Relaxed point defects in MgZn2S3 (Cmc21)

Each is one defect in a periodic cell, named by the atoms that it adds and removes. Nearby atoms may have rearranged, and its site needn't be the most stable one. Unless it was free, the lattice is the bulk crystal's, which may come from another functional.

One S vacancy (Mg12S35Zn24, charge +2), relaxed in r2SCAN:
71
Lattice="-11.6438 0 0 -5.8219 10.0842 0 0 0 -12.6345" pbc="T T T"
Mg -5.819 4.5 -12.632
S -5.823 8.909 -11.99
S -5.819 2.168 -11.875
S -9.641 2.286 -11.88
S -2 2.285 -11.877
S -11.639 5.538 -11.938
S -7.824 5.647 -11.803
S -3.814 5.647 -11.802
S -13.653 9.009 -11.84
S -9.636 9.007 -11.84
Zn -9.229 2.5 -9.676
Zn -2.412 2.502 -9.671
Mg -5.832 8.37 -9.679
Mg -11.643 5.614 -9.52
Zn -7.811 5.606 -9.462
Zn -3.841 5.617 -9.461
Zn -13.588 8.96 -9.53
Zn -9.705 8.955 -9.53
Mg -5.82 2.189 -9.426
S -5.823 4.557 -8.762
S -11.646 7.929 -8.759
S -7.854 1.053 -8.65
S -3.788 1.052 -8.652
S -13.621 4.452 -8.651
S -9.673 4.445 -8.648
S -15.423 7.808 -8.64
S -7.877 7.794 -8.638
Zn -7.769 1.106 -6.29
Zn -3.864 1.103 -6.291
Zn -13.597 4.495 -6.287
Zn -9.68 4.492 -6.285
Mg -5.82 4.514 -6.309
Zn -15.487 7.833 -6.283
Zn -7.8 7.831 -6.284
Mg -11.645 7.875 -6.311
S -5.817 2.173 -5.624
S -11.639 5.536 -5.615
S -5.824 8.851 -5.589
S -9.586 2.313 -5.499
S -2.055 2.316 -5.499
S -7.825 5.644 -5.511
S -3.813 5.643 -5.513
S -13.649 9.012 -5.517
S -9.64 9.01 -5.516
Mg -11.645 1.135 -5.29
Mg -5.822 2.232 -3.178
Mg -11.645 5.599 -3.171
Zn -7.779 5.603 -3.174
Zn -3.872 5.604 -3.176
Zn -13.602 8.974 -3.181
Zn -9.704 8.971 -3.182
Zn -9.584 2.305 -3.145
Zn -2.07 2.307 -3.145
Mg -5.827 8.806 -3.124
S -11.648 1.173 -2.596
S -11.652 7.925 -2.46
S -7.808 1.073 -2.351
S -3.84 1.07 -2.351
S -13.65 4.465 -2.355
S -9.641 4.463 -2.356
S -5.824 4.557 -2.438
S -15.43 7.785 -2.355
S -7.87 7.784 -2.356
Mg -11.643 1.149 -0.094
Zn -7.74 1.1 -0.031
Zn -3.895 1.099 -0.03
Zn -13.601 4.517 -0.035
Zn -9.675 4.517 -0.038
Zn -15.47 7.818 -0.039
Zn -7.815 7.818 -0.041
Mg -11.645 7.875 -0.026

One S vacancy (Mg12S35Zn24, charge -2), relaxed in r2SCAN:
71
Lattice="-11.6438 0 0 -5.8219 10.0842 0 0 0 -12.6345" pbc="T T T"
Zn -3.864 1.128 -12.6
Zn -8.237 1.994 -12.571
Zn -13.517 4.462 -12.592
Mg -5.823 4.519 -12.594
Mg -11.664 7.8 -12.585
Zn -15.431 7.865 -12.573
Zn -7.751 7.904 -12.626
Mg -11.291 1.285 -12.326
S -11.477 5.397 -11.985
S -5.85 2.187 -11.905
S -5.787 8.928 -11.92
S -13.617 9.064 -11.858
S -1.945 2.246 -11.812
S -3.765 5.629 -11.821
S -7.768 5.749 -11.82
S -9.646 9.012 -11.814
Zn -9.798 1.796 -10.1
Zn -13.598 8.945 -9.559
Mg -5.901 2.194 -9.48
Zn -1.998 2.199 -9.466
Mg -11.577 5.464 -9.546
Zn -7.853 5.573 -9.489
Zn -3.875 5.605 -9.48
Mg -5.841 8.939 -9.48
Zn -9.704 8.956 -9.469
S -9.62 4.26 -8.781
S -5.835 4.541 -8.754
S -11.648 7.827 -8.797
S -7.883 1.026 -8.692
S -13.657 4.422 -8.679
S -7.846 7.782 -8.657
S -11.768 1.12 -8.648
S -3.886 1.068 -8.642
S -15.47 7.795 -8.647
Zn -9.682 4.425 -6.464
Zn -7.804 1.088 -6.374
Mg -11.657 7.852 -6.359
Mg -11.675 1.123 -6.266
Zn -3.871 1.116 -6.297
Zn -13.607 4.453 -6.341
Mg -5.826 4.489 -6.318
Zn -15.508 7.835 -6.305
Zn -7.774 7.843 -6.322
S -11.64 5.513 -5.653
S -5.847 2.157 -5.57
S -7.842 5.633 -5.566
S -9.649 2.264 -5.533
S -3.817 5.628 -5.499
S -5.824 8.878 -5.513
S -13.645 8.991 -5.495
S -9.654 8.995 -5.5
S -2.023 2.28 -5.433
Zn -9.662 2.305 -3.2
Mg -11.682 5.625 -3.201
Zn -7.786 5.662 -3.217
Mg -5.879 2.212 -3.105
Zn -1.919 2.255 -3.066
Zn -3.883 5.621 -3.143
Zn -13.627 9.035 -3.122
Zn -9.7 8.992 -3.14
Mg -5.797 9.026 -3.045
S -9.658 4.535 -2.507
S -5.847 4.574 -2.435
S -7.823 7.848 -2.354
S -11.664 7.941 -2.43
S -7.885 1.114 -2.292
S -3.825 1.104 -2.33
S -11.579 1.273 -2.269
S -13.661 4.469 -2.333
S -15.457 7.806 -2.322
Zn -9.273 4.164 -0.168

One S vacancy (Mg12S35Zn24, charge +1, atomic moments summing to 0.3 μB), relaxed in r2SCAN:
71
Lattice="-11.6438 0 0 -5.8219 10.0842 0 0 0 -12.6345" pbc="T T T"
Zn -3.872 1.099 -12.632
Zn -15.496 7.823 -12.627
Zn -7.793 7.824 -12.628
S -5.82 2.168 -11.902
S -9.658 2.267 -11.873
S -1.984 2.267 -11.869
S -11.641 5.53 -11.926
S -5.824 8.915 -11.942
S -7.825 5.633 -11.823
S -3.817 5.636 -11.814
S -13.65 9.001 -11.833
S -9.643 8.997 -11.829
Zn -9.542 2.327 -9.583
Zn -2.001 2.261 -9.555
Mg -5.811 2.206 -9.458
Mg -11.651 5.583 -9.491
Zn -7.767 5.623 -9.487
Zn -3.872 5.623 -9.475
Zn -13.616 8.953 -9.506
Zn -9.698 8.951 -9.499
Mg -5.846 9.031 -9.497
S -5.823 4.547 -8.755
S -11.658 7.914 -8.755
S -7.857 1.065 -8.677
S -3.776 1.062 -8.682
S -13.641 4.41 -8.689
S -9.648 4.434 -8.681
S -15.501 7.839 -8.688
S -7.819 7.825 -8.681
Zn -7.768 1.093 -6.33
Zn -3.865 1.09 -6.339
Zn -13.595 4.496 -6.346
Zn -9.681 4.494 -6.336
Mg -5.819 4.506 -6.311
Zn -15.486 7.831 -6.346
Zn -7.804 7.827 -6.341
Mg -11.646 7.868 -6.308
S -5.817 2.158 -5.622
S -11.64 5.526 -5.609
S -5.825 8.84 -5.596
S -9.577 2.316 -5.512
S -2.07 2.321 -5.506
S -7.83 5.646 -5.519
S -3.806 5.649 -5.525
S -13.657 9.004 -5.514
S -9.635 9.003 -5.511
Mg -11.649 1.138 -5.411
Mg -5.822 2.217 -3.174
Zn -9.596 2.299 -3.159
Zn -2.064 2.305 -3.154
Mg -11.648 5.589 -3.164
Zn -7.787 5.611 -3.178
Zn -3.862 5.612 -3.182
Zn -13.613 8.973 -3.172
Zn -9.692 8.97 -3.171
Mg -5.828 8.819 -3.135
S -11.65 1.174 -2.62
S -5.823 4.555 -2.457
S -11.652 7.921 -2.453
S -7.816 1.073 -2.344
S -3.834 1.069 -2.338
S -13.652 4.461 -2.341
S -9.642 4.457 -2.349
S -15.441 7.787 -2.333
S -7.859 7.786 -2.333
Mg -11.65 1.131 -0.108
Zn -7.759 1.099 -0.007
Zn -13.604 4.488 -0.003
Zn -9.679 4.49 -0.014
Mg -5.818 4.501 -0.009
Mg -11.647 7.865 -0.011

One S vacancy (Mg12S35Zn24, charge -1, atomic moments summing to 0.5 μB), relaxed in r2SCAN:
71
Lattice="-11.6438 0 0 -5.8219 10.0842 0 0 0 -12.6345" pbc="T T T"
Zn -3.897 1.123 -12.613
Zn -13.528 4.475 -12.616
Mg -5.777 4.54 -12.606
Zn -15.45 7.89 -12.603
Mg -11.688 7.851 -12.593
Mg -11.403 1.247 -12.404
Zn -8.27 1.699 -12.432
S -11.493 5.418 -11.973
S -5.888 2.205 -11.908
S -5.812 8.914 -11.917
S -13.667 9.163 -11.851
S -1.97 2.265 -11.824
S -7.794 5.665 -11.839
S -3.744 5.671 -11.813
S -9.653 9.006 -11.815
Zn -9.715 2.021 -9.905
Mg -5.844 2.219 -9.476
Zn -1.988 2.226 -9.481
Mg -11.592 5.496 -9.53
Zn -7.811 5.569 -9.503
Zn -3.849 5.617 -9.469
Mg -5.84 8.91 -9.476
Zn -13.606 8.975 -9.536
Zn -9.699 8.958 -9.471
S -11.686 1.153 -8.759
S -9.616 4.279 -8.781
S -11.657 7.854 -8.797
S -7.85 1.068 -8.691
S -13.64 4.426 -8.664
S -5.813 4.558 -8.744
S -7.85 7.767 -8.661
S -3.843 1.068 -8.645
S -15.455 7.808 -8.649
Zn -7.792 1.098 -6.358
Zn -9.67 4.421 -6.431
Mg -11.657 1.124 -6.333
Zn -3.865 1.111 -6.292
Zn -13.586 4.457 -6.318
Mg -5.808 4.493 -6.301
Zn -15.499 7.838 -6.301
Zn -7.784 7.831 -6.316
Mg -11.658 7.855 -6.345
S -5.838 2.156 -5.567
S -11.615 5.514 -5.634
S -7.838 5.623 -5.551
S -5.827 8.886 -5.552
S -9.65 2.257 -5.538
S -2 2.268 -5.465
S -3.798 5.636 -5.497
S -13.645 9.006 -5.486
S -9.653 8.993 -5.499
Zn -9.675 2.273 -3.204
Mg -11.641 5.599 -3.171
Zn -7.789 5.626 -3.198
Mg -5.883 2.219 -3.096
Zn -1.937 2.25 -3.097
Zn -3.858 5.628 -3.148
Zn -13.63 9.046 -3.114
Zn -9.71 8.984 -3.141
Mg -5.818 9.007 -3.082
S -9.634 4.468 -2.415
S -5.824 4.581 -2.436
S -7.836 7.821 -2.362
S -11.672 7.93 -2.425
S -7.896 1.127 -2.258
S -3.832 1.098 -2.334
S -11.605 1.251 -2.297
S -13.645 4.461 -2.341
S -15.465 7.817 -2.334
Zn -9.418 4.119 -0.052
Zn -7.785 7.853 -0.013

One S vacancy (Mg24S71Zn48), relaxed in r2SCAN:
143
Lattice="11.6438 6.7228 -6.3172 11.6438 -6.7228 6.3172 0 -13.4456 -6.3172" pbc="T T T"
Mg 11.653 -7.867 -9.49
Zn 7.788 -7.833 -9.486
Zn 15.493 -7.826 -9.497
Zn 9.714 -4.481 -9.515
Mg 11.665 -1.179 -9.464
S 11.741 -5.491 -8.926
S 5.829 -8.893 -8.76
S 17.457 -8.892 -8.775
S 13.673 -2.388 -8.802
S 11.648 1.171 -8.782
S 9.643 -9 -8.68
S 13.651 -9.013 -8.67
S 7.855 -5.638 -8.683
S 15.427 -5.624 -8.74
S 9.635 -2.292 -8.684
Mg 11.677 -5.566 -6.455
Zn 15.484 -5.607 -6.393
Zn 13.613 -2.301 -6.437
Zn 7.708 -12.322 -6.32
Mg 11.622 -12.304 -6.325
Zn 15.51 -12.346 -6.327
Zn 19.449 -12.341 -6.335
Mg 5.844 -8.959 -6.317
Zn 9.685 -8.975 -6.332
Zn 13.602 -8.98 -6.331
Mg 17.468 -8.943 -6.329
Zn 7.794 -5.609 -6.336
Zn 9.687 -2.26 -6.338
Mg 11.648 1.141 -6.332
Zn 3.471 -12.084 -6.041
S 11.671 -1.212 -5.66
S 5.712 -11.274 -5.601
S 17.481 -11.283 -5.608
S 11.644 -7.891 -5.649
S 5.826 -4.562 -5.605
S 17.455 -4.565 -5.634
S 9.669 -4.459 -5.551
S 15.439 -1.098 -5.55
S 11.65 5.549 -5.615
S 9.6 -11.165 -5.514
S 13.645 -11.173 -5.515
S 21.344 -11.187 -5.541
S 3.831 -7.831 -5.508
S 7.835 -7.8 -5.512
S 15.458 -7.797 -5.534
S 19.491 -7.82 -5.514
S 13.644 -4.455 -5.547
S 7.834 -1.088 -5.513
S 9.64 2.282 -5.516
S 13.652 2.279 -5.511
Zn 2.066 -11.235 -3.695
Zn 7.778 -14.552 -3.175
Mg 11.653 -14.606 -3.152
Zn 15.507 -14.571 -3.151
Mg 5.818 -11.226 -3.166
Zn 9.679 -11.195 -3.165
Zn 13.604 -11.194 -3.167
Mg 17.476 -11.233 -3.16
Mg 11.646 -7.851 -3.197
Zn 3.858 -7.845 -3.155
Zn 7.792 -7.825 -3.167
Zn 15.497 -7.821 -3.181
Zn 19.425 -7.837 -3.165
Zn 1.964 -4.471 -3.169
Mg 5.817 -4.493 -3.152
Zn 9.687 -4.466 -3.197
Zn 13.605 -4.478 -3.207
Mg 17.455 -4.515 -3.185
Zn 21.323 -4.478 -3.161
Mg 11.644 -1.156 -3.202
Zn 7.773 -1.104 -3.16
Zn 15.483 -1.128 -3.197
Zn 19.422 -1.114 -3.165
Zn 13.603 2.245 -3.163
Mg 17.46 2.215 -3.171
Zn 9.666 2.251 -3.169
Zn 3.837 -1.054 -3.104
Mg 5.747 2.195 -3.099
S 11.646 -5.523 -2.459
S 17.453 -2.18 -2.456
S 11.632 1.178 -2.459
S 9.632 -15.723 -2.36
S 7.825 -12.365 -2.354
S 15.46 -12.371 -2.357
S 11.645 -12.266 -2.444
S 9.651 -8.999 -2.358
S 13.646 -8.996 -2.359
S 5.834 -8.885 -2.449
S 17.456 -8.892 -2.443
S 3.813 -5.651 -2.362
S 7.835 -5.628 -2.359
S 15.451 -5.638 -2.351
S 19.46 -5.643 -2.351
S 9.635 -2.278 -2.363
S 13.638 -2.296 -2.364
S 21.277 -2.283 -2.355
S 5.806 -2.151 -2.441
S 15.457 1.061 -2.361
S 19.473 1.08 -2.361
S 13.657 -15.769 -2.31
S 2 -2.289 -2.343
S 7.802 1.09 -2.349
S 3.736 1.112 -2.192
Zn 9.688 -15.723 -0.026
Zn 13.654 -15.729 0.02
Zn 7.781 -12.344 -0.01
Mg 11.654 -12.339 0.004
Zn 15.509 -12.341 -0.013
Zn 9.691 -8.977 -0.006
Zn 13.601 -8.965 -0.004
Mg 5.825 -8.941 -0.009
Mg 17.452 -8.934 0.01
Zn 3.862 -5.615 -0.013
Zn 7.778 -5.599 -0.007
Mg 11.636 -5.584 -0.019
Zn 15.503 -5.616 -0.005
Zn 19.416 -5.611 0
Zn 13.594 -2.262 -0.018
Zn 1.965 -2.247 0.003
Mg 5.763 -2.152 0.009
Zn 9.676 -2.249 -0.01
Mg 17.457 -2.234 0
Zn 21.327 -2.242 -0.012
Mg 11.8 -18.982 0.097
S 11.681 -14.72 0.716
S 11.642 -7.91 0.736
S 5.809 -4.523 0.698
S 11.641 -1.197 0.719
S 9.645 -11.181 0.806
S 13.652 -11.173 0.799
S 7.829 -7.801 0.804
S 15.447 -7.792 0.847
S 17.451 -4.565 0.752
S 13.64 -4.45 0.809
S 9.642 -4.444 0.818
S 7.815 -1.074 0.798
S 15.446 -1.095 0.818
S 19.468 -1.084 0.802
S 3.749 -0.987 0.808
Zn 13.604 -4.51 3.14
Mg 11.644 -7.849 3.19
Zn 9.695 -4.477 3.168
S 11.656 -5.515 3.953
